Relaxed structures: P-6m2 WN(10-12) on P-3m1 CaMg2Sb2(0001)

6 cells of WN(10-12) on 5 of CaMg2Sb2(0001), with [5-4-1-3] along [1-100]; the film is strained by −0.1% and −3.8% in the plane and +2.2% along its normal. The learned potential PET-MAD placed the film on the substrate, for up to three pairs of terminations. DFT then relaxed up to 6 Å on each side of the interface, with the rest of the substrate held and the rest of the film rigid, and the same atoms of each slab alone.

The strained slab of P-6m2 WN(10-12) alone (60 N and 60 W atoms), relaxed in r2SCAN+rVV10:
120
Lattice="0 8.0572 0 -11.6295 -4.0286 0 0 0 25.6" pbc="T T F"
W -4.577 -1.003 6.874
W -10.392 1.011 6.874
W -2.639 1.011 6.874
W -8.454 3.025 6.874
W -0.701 3.025 6.874
W -6.516 5.04 6.874
N -10.292 -1.065 7.563
N -8.353 0.949 7.563
N -0.6 0.949 7.563
N -6.415 2.963 7.563
N -4.477 4.977 7.563
N -2.539 6.992 7.563
W -8.898 -2.511 7.941
W -6.96 -0.497 7.941
W -5.021 1.518 7.941
W -10.836 3.532 7.941
W -3.083 3.532 7.941
W -1.145 5.546 7.941
N -5.043 -0.441 8.79
N -10.858 1.573 8.79
N -3.105 1.573 8.79
N -8.92 3.588 8.79
N -1.167 3.588 8.79
N -6.982 5.602 8.79
W -11.335 -2.02 9.212
W -9.397 -0.005 9.212
W -1.644 -0.005 9.212
W -7.459 2.009 9.212
W -5.521 4.023 9.212
W -3.582 6.038 9.212
N -9.395 -1.994 10.085
N -7.457 0.02 10.085
N -5.518 2.035 10.085
N -11.333 4.049 10.085
N -3.58 4.049 10.085
N -1.642 6.063 10.085
W -6.015 -1.496 10.491
W -4.077 0.518 10.491
W -9.892 2.532 10.491
W -2.139 2.532 10.491
W -7.953 4.546 10.491
W -0.2 4.546 10.491
N -9.872 0.519 11.294
N -2.119 0.52 11.294
N -7.934 2.534 11.294
N -0.181 2.534 11.294
N -5.996 4.548 11.294
N -4.058 6.562 11.294
W -10.38 -3.046 11.773
W -8.442 -1.031 11.773
W -6.504 0.983 11.773
W -4.565 2.997 11.773
W -2.627 5.011 11.773
W -0.689 7.026 11.773
N -6.502 -1.031 12.618
N -4.563 0.983 12.618
N -10.378 2.997 12.618
N -2.625 2.997 12.618
N -8.44 5.012 12.618
N -0.687 5.012 12.618
W -10.869 -0.539 13.039
W -3.116 -0.539 13.039
W -8.931 1.475 13.039
W -1.178 1.475 13.039
W -6.993 3.489 13.039
W -5.054 5.504 13.039
N -10.859 -2.556 13.884
N -8.92 -0.541 13.884
N -6.982 1.473 13.884
N -5.044 3.487 13.884
N -3.106 5.502 13.884
N -1.167 7.516 13.884
W -7.467 -2.077 14.31
W -5.529 -0.063 14.31
W -11.344 1.951 14.31
W -3.591 1.952 14.31
W -9.406 3.966 14.31
W -1.653 3.966 14.31
N -11.344 -0.052 15.194
N -3.591 -0.052 15.194
N -9.406 1.962 15.194
N -1.653 1.962 15.194
N -7.468 3.976 15.194
N -5.529 5.99 15.194
W -9.911 -1.547 15.532
W -7.973 0.467 15.532
W -0.22 0.467 15.532
W -6.035 2.481 15.532
W -4.096 4.496 15.532
W -2.158 6.51 15.532
N -7.957 -1.552 16.33
N -6.019 0.463 16.33
N -4.081 2.477 16.33
N -9.895 4.491 16.33
N -2.142 4.491 16.33
N -0.204 6.505 16.33
W -4.553 -1.086 16.892
W -10.368 0.928 16.892
W -2.615 0.928 16.892
W -8.43 2.942 16.892
W -0.677 2.942 16.892
W -6.492 4.957 16.892
N -10.365 -1.051 17.526
N -8.427 0.963 17.526
N -0.674 0.963 17.526
N -6.488 2.977 17.526
N -4.55 4.992 17.526
N -2.612 7.006 17.526
W -8.975 -2.554 17.97
W -7.037 -0.539 17.97
W -5.099 1.475 17.97
W -10.913 3.489 17.97
W -3.16 3.489 17.97
W -1.222 5.504 17.97
N -7.187 -2.356 18.708
N -5.249 -0.341 18.708
N -11.064 1.673 18.708
N -3.311 1.673 18.708
N -9.125 3.687 18.708
N -1.372 3.687 18.708
